Na2TaSBr5 (I4mm)

Na2TaSBr5 was modelled from Cs2TaSBr5 (I4mm; itself a constructed crystal) by replacing Cs by Na.

r2SCAN: meta-GGA DFT (our DFT code), gave the structure
HSE06: hybrid DFT (VASP), at the r2SCAN geometry
PBEsol: plane-wave DFT (our DFT code), relaxed for itself

Computing times, on virtual CPUs of a shared AMD EPYC server
Method | k-points | One run
r2SCAN (our DFT code) | 5×5×5 | 51 s on 1 CPU
PBEsol (our DFT code) | 5×5×5 | 30 s on 1 CPU
r2SCAN+rVV10 (our DFT code) | 5×5×5 | 28 s on 1 CPU
TASK (VASP) | 5×5×5 | not given
DD-r2SCANH (VASP) | 3×3×3 | not given
HSE06 (VASP) | 3×3×3 | not given
One run is the wall time to compute the 9-atom cell from scratch, at fixed geometry with those k-points, plus any analysis of its bands, orbitals and charges, which differs between methods. One run of DD-r2SCANH (VASP) leaves out the run for its permittivity.

A machine-learned potential finds that this structure, once disturbed, distorts and gains at least 44 meV per atom. The formation energy's elemental references include the Br2 molecule and the S8 molecule.

The crystal is tetragonal (I4mm). Its primitive cell in POSCAR format:
Na2TaSBr5
1.0
-3.5989 3.5989 5.5176
3.5989 -3.5989 5.5176
3.5989 3.5989 -5.5176
S Br Na Ta
1 5 2 1
Direct
0.0449 0.0449 0
0.4958 0.4958 0
0.5213 0.5213 0.4999
0.5213 0.0214 0
0.0214 0.0214 0.5001
0.0214 0.5213 0
0.4295 0.9295 0.5
0.9295 0.4295 0.5
0.243 0.243 0

At 0 K, r2SCAN finds it unstable, with imaginary vibration at the zone centre (down to 56i cm⁻¹).

Property | Method and value
Band gap (eV) | r2SCAN gives 1.87, HSE06 gives 2.61, PBEsol gives 1.43
Formation energy (eV/atom) | r2SCAN gives −1.383, PBEsol gives −1.215
Volume per atom (Å³) | r2SCAN gives 31.76, PBEsol gives 30.04
Mean electronic permittivity | r2SCAN gives 3.45, PBEsol gives 4.08

In r2SCAN the gap is direct; the valence edge is mainly Br p; the conduction edge is mainly Ta d. The hybrid DD-r2SCANH in the program VASP disagrees on the band gap, giving 3.87 eV. Local-orbital rev-vdW-DF2 in the program CP2K has no result, as it failed a test of convergence.